Relaxed structures: Fm-3m Au(110) on I-4 Zr3Te(110)

4 cells of Au(110) on 1 of Zr3Te(110), with [1-10] along [001]; the film is strained by −2.3% and −2.9% in the plane and +4.2% along its normal. The learned potential PET-MAD placed the film on the substrate, for up to three pairs of terminations. DFT then relaxed up to 6 Å on each side of the interface, with the rest of the substrate held and the rest of the film rigid, and the same atoms of each slab alone.

The interface (Au32Te8Zr24), relaxed in r2SCAN+rVV10:
64
Lattice="5.649 0 0 2.8245 8.0364 0 0 0 40.32" pbc="T T F"
Te 1.093 1.332 6.53
Te 7.21 6 7.079
Zr 3.91 0.934 7.478
Zr 4.361 6.733 7.821
Zr 5.786 3.671 8.099
Zr 2.803 4.289 9.444
Zr 1.526 1.289 9.573
Zr 6.93 7.059 9.905
Te 4.37 1.967 10.107
Te 4.101 6.625 10.663
Zr 5.863 4.206 11.182
Zr 5.724 0.776 12.434
Zr 2.609 2.53 12.517
Zr 2.609 5.507 12.85
Zr 5.724 7.26 12.933
Zr 5.865 3.852 14.172
Te 4.106 1.44 14.743
Te 4.367 6.077 15.262
Zr 1.289 0.984 15.412
Zr 7.184 6.747 15.719
Zr 2.75 3.769 15.926
Zr 5.595 4.258 17.446
Zr 4.384 1.282 17.68
Zr 4.124 7.048 18.007
Te 1.568 1.958 18.127
Te 6.945 6.584 18.655
Zr 3.079 4.18 19.227
Zr 2.912 0.745 20.454
Zr 5.521 2.482 20.546
Zr 5.443 5.45 20.851
Zr 2.88 7.214 21.012
Zr 2.758 3.905 22.137
Au 1.355 1.248 22.728
Au 4.168 1.365 22.845
Au 6.936 6.317 23.163
Au 5.657 3.743 23.312
Au 4.13 6.169 23.362
Au 2.541 4.162 24.843
Au 2.714 0.1 24.933
Au 5.544 0.081 24.927
Au 4.141 2.276 26.058
Au 1.259 2.177 26.206
Au 4.116 6.056 26.316
Au 6.899 6.109 26.355
Au 2.689 0.145 27.813
Au 5.506 0.179 27.795
Au 2.699 4.096 27.803
Au 5.515 4.095 27.766
Au 1.28 2.125 29.305
Au 4.105 2.125 29.305
Au 4.105 6.144 29.305
Au 6.929 6.144 29.305
Au 2.697 0.115 30.806
Au 5.521 0.115 30.806
Au 2.697 4.133 30.806
Au 5.521 4.133 30.806
Au 1.285 2.123 32.407
Au 4.11 2.123 32.407
Au 4.11 6.141 32.407
Au 6.934 6.141 32.407
Au 2.7 0.114 33.787
Au 5.524 0.114 33.787
Au 2.7 4.133 33.787
Au 5.524 4.133 33.787

The strained slab of Fm-3m Au(110) alone (Au32), relaxed in r2SCAN+rVV10:
32
Lattice="5.649 0 0 2.8245 8.0364 0 0 0 24" pbc="T T F"
Au 1.296 2.114 6.814
Au 4.121 2.114 6.814
Au 4.121 6.132 6.814
Au 6.946 6.132 6.814
Au 2.708 0.105 8.17
Au 5.533 0.105 8.17
Au 2.708 4.123 8.17
Au 5.532 4.123 8.17
Au 1.294 2.114 9.757
Au 4.119 2.114 9.757
Au 4.119 6.132 9.757
Au 6.943 6.132 9.757
Au 2.706 0.105 11.236
Au 5.53 0.105 11.236
Au 2.706 4.123 11.236
Au 5.53 4.123 11.236
Au 1.293 2.114 12.769
Au 4.117 2.114 12.769
Au 4.117 6.133 12.769
Au 6.942 6.133 12.769
Au 2.709 0.104 14.27
Au 5.534 0.104 14.27
Au 2.709 4.122 14.27
Au 5.534 4.122 14.27
Au 1.298 2.112 15.872
Au 4.122 2.112 15.872
Au 4.122 6.13 15.872
Au 6.947 6.13 15.872
Au 2.712 0.103 17.252
Au 5.537 0.103 17.252
Au 2.712 4.122 17.252
Au 5.537 4.122 17.252

The interface (Au32Te8Zr24), relaxed in r2SCAN+rVV10:
64
Lattice="5.649 0 0 2.8245 8.0364 0 0 0 40.32" pbc="T T F"
Te 4.37 2.056 6.761
Zr 2.596 4.407 6.787
Zr 1.516 1.403 6.974
Zr 7.032 7.237 7.437
Te 4.213 6.648 7.663
Zr 5.861 4.184 8.355
Zr 5.713 0.875 9.547
Zr 2.692 2.586 9.542
Zr 2.622 5.569 9.97
Zr 5.705 7.304 10.104
Zr 5.865 3.852 11.296
Te 4.106 1.44 11.866
Te 4.367 6.077 12.385
Zr 1.289 0.984 12.536
Zr 7.184 6.747 12.842
Zr 2.75 3.769 13.049
Zr 5.574 4.268 14.601
Zr 4.36 1.29 14.809
Zr 4.114 7.053 15.115
Te 1.543 1.96 15.266
Te 6.931 6.596 15.785
Zr 3.063 4.194 16.364
Zr 2.965 0.779 17.51
Zr 5.431 2.519 17.699
Zr 5.482 5.477 18.084
Zr 2.868 7.112 18.144
Zr 3.001 3.843 19.283
Te 1.272 1.181 19.76
Te 7.067 6.049 20.543
Zr 4.048 0.894 20.552
Zr 5.814 3.475 21.085
Zr 4.173 6.764 21.423
Au 3.074 3.458 22.05
Au 5.498 0.944 22.897
Au 2.668 0.762 23.055
Au 5.249 4.976 23.262
Au 1.299 3.001 24.305
Au 6.85 6.875 24.528
Au 3.922 6.981 24.524
Au 4.09 2.815 24.609
Au 2.639 4.899 25.977
Au 2.612 0.909 26.068
Au 5.461 0.898 26.083
Au 5.473 4.906 26.096
Au 1.235 2.902 27.546
Au 4.048 2.908 27.571
Au 4.043 6.904 27.55
Au 6.872 6.91 27.564
Au 2.638 0.881 29.079
Au 5.463 0.881 29.079
Au 2.638 4.899 29.079
Au 5.463 4.899 29.079
Au 1.23 2.889 30.581
Au 4.055 2.889 30.581
Au 4.055 6.907 30.581
Au 6.879 6.907 30.581
Au 2.643 0.878 32.182
Au 5.468 0.878 32.182
Au 2.643 4.896 32.182
Au 5.468 4.896 32.182
Au 1.233 2.888 33.562
Au 4.058 2.888 33.562
Au 4.058 6.906 33.562
Au 6.882 6.906 33.562
